Relaxed crystal structures

KMn2P2 (I4/mmm), relaxed in HSE06:
{"group": "I4/mmm", "cell": {"a": 4.228, "c": 12.039}, "sites": [["K", "2a", 0, 0, 0], ["Mn", "4d", 0, 0.5, 0.25], ["P", "4e", 0, 0, 0.3532]]}
